Relaxed point defects in Ba4Ta2O9 (P63/m)

Each is one defect in a periodic cell, named by the atoms that it adds and removes. Nearby atoms may have rearranged, and its site needn't be the most stable one. Unless it was free, the lattice is the bulk crystal's, which may come from another functional.

One interstitial Co atom (Ba24CoO54Ta12, net moment 1 μB), relaxed in r2SCAN with the lattice free:
91
Lattice="9.1498 5.2773 -0.0441 -0.0159 10.5822 -0.017 -0.0653 -0.0272 16.5025" pbc="T T T"
Ba 3.05 5.337 -0.018
O 1.465 1.419 1.587
O 3.541 3.469 1.736
O 1.129 5.845 1.679
O 0.381 8.711 1.714
O 4.253 11.204 1.665
O 7.471 11.925 1.725
O 7.306 5.991 1.854
O 4.412 6.662 1.909
O 6.429 8.767 1.931
Ba 3.001 8.893 2.099
Ba 6.132 3.577 2.167
Ba 9.097 8.779 2.161
Ta 3.059 1.814 2.514
Ta -0.008 7.06 2.566
Ta 6.05 7.091 2.756
O 1.895 2.762 4.014
O 1.451 7.578 4.017
Ba 6.087 10.64 3.982
O 2.729 10.828 3.951
O 8.849 10.83 4.012
O 4.502 12.85 4.031
Ba 3.043 5.289 4.077
O 7.96 13.343 4.056
O 5.748 5.55 4.159
Ba -0.032 10.556 4.16
O 7.572 7.559 4.251
O 5.028 8.112 4.34
Ta 3.023 12.268 5.484
Ta -0.031 7.051 5.557
Ta 6.191 6.994 5.753
Ba 0.14 3.561 6.006
Ba 3.012 8.726 5.999
Ba 6.021 14.006 5.993
O 1.421 1.164 6.315
O 7.308 5.602 6.348
O 1.302 5.946 6.337
O 4.27 11.088 6.287
O 3.374 3.324 6.408
O 0.395 8.682 6.399
O 7.536 11.799 6.395
O 4.549 6.603 6.607
O 6.855 8.357 6.954
Ba 2.982 5.233 8.239
Ba -0.047 10.555 8.206
Ba 5.972 10.606 8.212
Co 7.843 8.227 8.612
O 7.978 9.976 9.76
O 4.813 4.636 10.009
O 8.762 7.112 9.956
O 2.595 7.167 10.029
O 5.616 12.412 10.042
O 7.649 14.527 9.994
O 1.664 3.987 10.148
O 4.576 9.34 10.085
O 1.725 9.973 10.071
Ba 5.928 7.01 10.42
Ba 9.081 12.331 10.398
Ba 2.984 1.731 10.507
Ta -0.037 3.537 10.846
Ta 6.044 3.493 10.871
Ta 2.958 8.808 10.904
O 7.612 8.315 12.237
O 0.192 5.051 12.32
Ba 9.069 5.262 12.315
O 1.08 2.485 12.396
O 4.557 2.996 12.381
O 6.323 5.003 12.352
Ba 2.955 5.258 12.362
O 4.11 7.798 12.393
O 1.487 8.306 12.387
O 3.238 10.33 12.423
Ba 5.984 10.57 12.362
O 7.17 13.053 12.355
Ta 9.052 8.791 13.781
Ta 6.008 3.489 13.86
Ta 2.937 8.815 13.895
Ba 5.998 7.04 14.206
Ba 9.052 12.309 14.258
Ba 2.94 1.759 14.365
O 8.607 7.167 14.641
O 7.8 9.969 14.585
O 1.503 4.015 14.701
O 4.822 4.702 14.706
O 2.511 7.167 14.723
O 5.562 12.442 14.704
O 7.631 14.516 14.679
O 4.573 9.223 14.751
O 1.737 9.994 14.76
Ba 9.004 5.293 16.452
Ba 6.049 10.536 16.458
